Relaxed structures: Fm-3m ZrN(100) on Fm-3m Au(100)

4 cells of ZrN(100) on 5 of Au(100), with [01-1] along [01-3]; the film is strained by +0.4% and +0.4% in the plane and +0.1% along its normal. The learned potential PET-MAD placed the film on the substrate, for up to three pairs of terminations. DFT then relaxed up to 6 Å on each side of the interface, with the rest of the substrate held and the rest of the film rigid, and the same atoms of each slab alone.

The strained slab of Fm-3m ZrN(100) alone (24 N and 24 Zr atoms), relaxed in r2SCAN+rVV10:
48
Lattice="2.9074 5.8147 0 -5.8147 2.9074 0 0 0 25.6" pbc="T T F"
N -0.825 0.863 7.039
N -3.732 2.316 7.039
N 0.629 3.77 7.039
N -2.279 5.224 7.039
Zr -1.552 3.043 7.207
Zr -4.459 4.497 7.207
Zr -0.098 5.95 7.207
Zr -3.005 7.404 7.207
Zr -0.825 0.863 9.402
Zr -3.732 2.316 9.402
N -1.552 3.043 9.351
Zr 0.629 3.77 9.402
N -4.459 4.497 9.351
Zr -2.279 5.224 9.402
N -0.098 5.951 9.351
N -3.005 7.404 9.351
N -0.825 0.863 11.654
N -3.732 2.316 11.654
Zr -1.552 3.043 11.654
N 0.629 3.77 11.654
Zr -4.459 4.497 11.654
N -2.279 5.224 11.654
Zr -0.098 5.95 11.654
Zr -3.006 7.404 11.654
Zr -0.825 0.863 13.946
Zr -3.732 2.316 13.946
N -1.552 3.043 13.946
Zr 0.629 3.77 13.946
N -4.459 4.497 13.946
Zr -2.279 5.224 13.946
N -0.098 5.95 13.946
N -3.006 7.404 13.946
Zr -1.553 3.043 16.22
Zr -4.46 4.496 16.22
Zr -0.099 5.95 16.22
Zr -3.007 7.404 16.22
N -0.824 0.861 16.253
N -3.731 2.315 16.253
N 0.63 3.769 16.253
N -2.278 5.222 16.253
Zr -0.825 0.862 18.401
Zr -3.732 2.316 18.401
Zr 0.629 3.77 18.401
Zr -2.279 5.223 18.401
N -1.55 3.042 18.6
N -4.457 4.496 18.6
N -0.096 5.95 18.6
N -3.003 7.404 18.6
